Relaxed structures: CdBr2 on WSeS

In the stack, the two sheets are strained by up to about 3% to share a cell.

The stack (Br18Cd9S13Se13W13), relaxed in r2SCAN+rVV10:
66
Lattice="11.8138 0 0 -5.9069 10.2311 0 0 0 23.8311" pbc="T T F"
Se 6.818 0.265 7.013
Se 3.636 1.052 7.014
Se 0.454 1.836 7.016
Se 9.087 2.623 7.016
Se 5.907 3.411 7.017
Se 2.728 4.195 7.016
Se -0.455 4.982 7.01
Se 8.175 5.772 7.012
Se 4.998 6.558 7.016
Se 1.82 7.343 7.01
Se -1.363 8.134 7.007
Se -4.545 8.921 7.014
Se 4.09 9.706 7.016
W 0 0.001 8.704
W 8.635 0.787 8.703
W 5.454 1.574 8.703
W 2.272 2.36 8.704
W -0.911 3.147 8.701
W 7.724 3.936 8.703
W 4.543 4.722 8.706
W 1.361 5.506 8.698
W -1.819 6.298 8.692
W 6.815 7.086 8.701
W 3.636 7.869 8.702
W 0.457 8.656 8.694
W -2.725 9.446 8.697
S 6.818 0.256 10.215
S 3.64 1.047 10.219
S 0.453 1.838 10.223
S 9.086 2.625 10.223
S 5.908 3.411 10.224
S 2.722 4.196 10.222
S -0.461 4.987 10.209
S 8.18 5.778 10.213
S 4.997 6.559 10.224
S 1.815 7.339 10.211
S -1.36 8.133 10.201
S -4.538 8.923 10.217
S 4.089 9.703 10.223
Br 10.157 1.307 13.649
Br 4.251 4.718 13.65
Br 2.275 1.306 13.652
Br 6.212 1.313 13.655
Br 0.319 4.716 13.662
Br 8.187 4.71 13.657
Br -1.664 8.127 13.671
Br 2.282 8.137 13.661
Br 6.212 8.124 13.653
Cd 6.217 3.579 15.25
Cd 0.31 0.171 15.252
Cd 4.247 0.171 15.252
Cd 8.186 0.172 15.254
Cd -1.66 3.579 15.253
Cd 2.28 3.579 15.251
Cd -3.63 6.99 15.253
Cd 0.311 6.99 15.254
Cd 4.25 6.99 15.254
Br 0.308 2.443 16.854
Br 4.247 2.444 16.853
Br 8.186 2.442 16.854
Br -1.659 5.853 16.853
Br 2.279 5.854 16.853
Br 6.219 5.853 16.853
Br -3.629 9.266 16.854
Br 0.31 9.265 16.853
Br 4.249 9.265 16.853
